Relaxed structures: F-43m ZnSe(110) on I4/mmm Bi2O2Se(103)

3 cells of ZnSe(110) on 2 of Bi2O2Se(103), with [1-10] along [010]; the film is strained by −0.3% and −2.7% in the plane and +0.9% along its normal. The learned potential PET-MAD placed the film on the substrate, for up to three pairs of terminations. DFT then relaxed up to 6 Å on each side of the interface, with the rest of the substrate held and the rest of the film rigid, and the same atoms of each slab alone.

The interface (32 Bi, 32 O, 46 Se and 30 Zn atoms), relaxed in r2SCAN+rVV10:
140
Lattice="3.8845 0 0 0 16.8887 0 0 0 56" pbc="T T F"
O 1.914 6.685 7.328
O 3.856 15.13 7.328
Bi 1.919 4.446 7.857
Bi 3.861 12.89 7.857
Se 3.872 1.992 8.122
Se 1.93 10.436 8.122
Bi 3.804 7.522 8.162
Bi 1.862 15.966 8.162
O 3.864 5.377 8.666
O 1.922 13.822 8.666
O 1.933 4.138 10.052
O 3.875 12.583 10.052
Bi 1.938 1.848 10.456
Bi 3.88 10.293 10.456
Se 1.968 7.634 10.686
Se 0.026 16.078 10.686
Bi 3.873 4.982 11.005
Bi 1.931 13.427 11.005
O 3.877 2.798 11.473
O 1.934 11.242 11.473
O 1.942 1.405 12.837
O 0 9.85 12.837
Bi 0 7.597 13.373
Bi 1.942 16.041 13.373
Se 1.942 4.957 13.54
Se 0 13.402 13.54
Bi 0 2.318 13.708
Bi 1.942 10.763 13.708
O 0 0.065 14.243
O 1.942 8.509 14.243
O 0 7.169 15.649
O 1.942 15.614 15.649
Bi 0 4.916 16.184
Bi 1.942 13.361 16.184
Se 1.942 2.277 16.352
Se 0 10.721 16.352
Bi 1.942 8.082 16.519
Bi 0 16.527 16.519
O 1.942 5.829 17.055
O 0 14.274 17.055
O 0 4.489 18.46
O 1.942 12.933 18.46
Bi 0 2.236 18.996
Bi 1.942 10.68 18.996
Se 0 8.041 19.163
Se 1.942 16.485 19.163
Bi 1.942 5.402 19.331
Bi 0 13.846 19.331
O 1.942 3.149 19.866
O 0 11.593 19.866
O 0 1.809 21.272
O 1.942 10.253 21.272
Bi 1.942 8 21.808
Bi 0 16.444 21.808
Se 0 5.361 21.975
Se 1.942 13.805 21.975
Bi 1.942 2.721 22.142
Bi 0 11.166 22.142
O 1.942 0.469 22.678
O 0 8.913 22.678
O 1.972 7.483 24.009
O 3.855 16.059 24.104
Bi 2.027 5.332 24.53
Bi 3.778 13.794 24.738
Se 0.005 2.569 24.787
Bi 1.886 0.139 24.911
Se 1.93 11.208 24.879
Bi 0.087 8.46 25.007
O 0.071 6.165 25.429
O 1.877 14.736 25.606
O 2.06 4.953 26.873
O 3.732 13.28 26.967
Se 1.957 8.303 27.237
Bi 3.483 11.115 27.437
Bi 2.139 2.832 27.586
Bi 0.102 5.914 27.637
Bi 1.857 14.41 27.858
Se 3.884 16.643 27.934
O 0.167 3.724 28.194
O 1.648 11.635 28.51
Zn 0.44 0.609 30.266
Se 2.395 2.083 30.387
Se 3.096 7.916 30.389
Zn 1.475 12.072 30.419
Se 3.391 13.539 30.435
Zn 1.156 6.784 31.085
Zn 2.784 3.435 32.364
Zn 3.096 9.212 32.449
Se 1.16 10.645 32.381
Zn 2.947 14.795 32.442
Se 0.979 16.243 32.36
Se 0.874 4.901 32.472
Zn 1.007 0.688 34.39
Se 2.947 2.144 34.423
Se 2.94 7.788 34.432
Zn 1.026 11.981 34.421
Se 2.961 13.416 34.443
Zn 0.986 6.337 34.46
Zn 2.95 3.528 36.44
Se 1.008 4.969 36.44
Zn 2.95 9.157 36.44
Se 1.008 10.598 36.44
Zn 2.95 14.787 36.44
Se 1.008 16.228 36.44
Zn 1.008 0.713 38.453
Se 2.95 2.154 38.453
Zn 1.008 6.342 38.453
Se 2.95 7.783 38.453
Zn 1.008 11.972 38.453
Se 2.95 13.413 38.453
Zn 2.95 3.528 40.467
Se 1.008 4.969 40.467
Zn 2.95 9.157 40.467
Se 1.008 10.598 40.467
Zn 2.95 14.787 40.467
Se 1.008 16.228 40.467
Zn 1.008 0.713 42.481
Se 2.95 2.154 42.481
Zn 1.008 6.342 42.481
Se 2.95 7.783 42.481
Zn 1.008 11.972 42.481
Se 2.95 13.413 42.481
Zn 2.952 3.539 44.463
Se 1.009 4.99 44.514
Zn 2.952 9.169 44.463
Se 1.009 10.619 44.514
Zn 2.952 14.799 44.463
Se 1.009 16.249 44.514
Se 2.95 2.148 46.472
Se 2.95 7.778 46.472
Se 2.95 13.407 46.472
Zn 1.01 0.693 46.594
Zn 1.01 6.323 46.594
Zn 1.01 11.953 46.594
Zn 2.946 3.938 48.033
Zn 2.946 9.568 48.033
Zn 2.946 15.197 48.033
Se 1.006 5.1 48.69
Se 1.006 10.73 48.69
Se 1.006 16.359 48.69

The strained slab of F-43m ZnSe(110) alone (30 Se and 30 Zn atoms), relaxed in r2SCAN+rVV10:
60
Lattice="3.8845 0 0 0 16.8887 0 0 0 32" pbc="T T F"
Se 2.952 2.285 6.771
Se 2.952 7.915 6.771
Se 2.952 13.544 6.769
Zn 1.008 1.128 7.43
Zn 1.008 6.759 7.431
Zn 1.008 12.387 7.429
Zn 2.956 3.51 8.866
Zn 2.956 9.14 8.866
Zn 2.956 14.768 8.865
Se 1.013 4.965 8.991
Se 1.013 10.594 8.99
Se 1.013 16.223 8.99
Se 2.956 2.176 10.948
Se 2.956 7.806 10.947
Se 2.956 13.436 10.947
Zn 1.015 0.726 10.998
Zn 1.015 6.357 10.999
Zn 1.015 11.986 10.998
Zn 2.956 3.526 12.982
Se 1.014 4.967 12.982
Zn 2.956 9.156 12.982
Se 1.014 10.597 12.982
Zn 2.956 14.785 12.982
Se 1.014 16.226 12.982
Zn 1.014 0.711 14.995
Se 2.957 2.152 14.995
Zn 1.014 6.341 14.995
Se 2.957 7.782 14.995
Zn 1.014 11.97 14.995
Se 2.957 13.412 14.995
Zn 2.956 3.526 17.009
Se 1.014 4.967 17.009
Zn 2.956 9.156 17.009
Se 1.014 10.597 17.009
Zn 2.956 14.785 17.009
Se 1.014 16.226 17.009
Zn 1.014 0.711 19.022
Se 2.957 2.152 19.022
Zn 1.014 6.341 19.022
Se 2.957 7.782 19.022
Zn 1.014 11.97 19.022
Se 2.957 13.412 19.022
Zn 2.958 3.538 21.004
Zn 2.958 9.168 21.004
Zn 2.958 14.797 21.004
Se 1.015 4.989 21.055
Se 1.015 10.618 21.055
Se 1.015 16.248 21.055
Se 2.956 2.147 23.013
Se 2.956 7.776 23.013
Se 2.956 13.406 23.013
Zn 1.016 0.692 23.136
Zn 1.016 6.322 23.136
Zn 1.016 11.951 23.136
Zn 2.953 3.937 24.575
Zn 2.953 9.566 24.575
Zn 2.953 15.196 24.575
Se 1.012 5.099 25.231
Se 1.012 10.728 25.231
Se 1.012 16.358 25.231
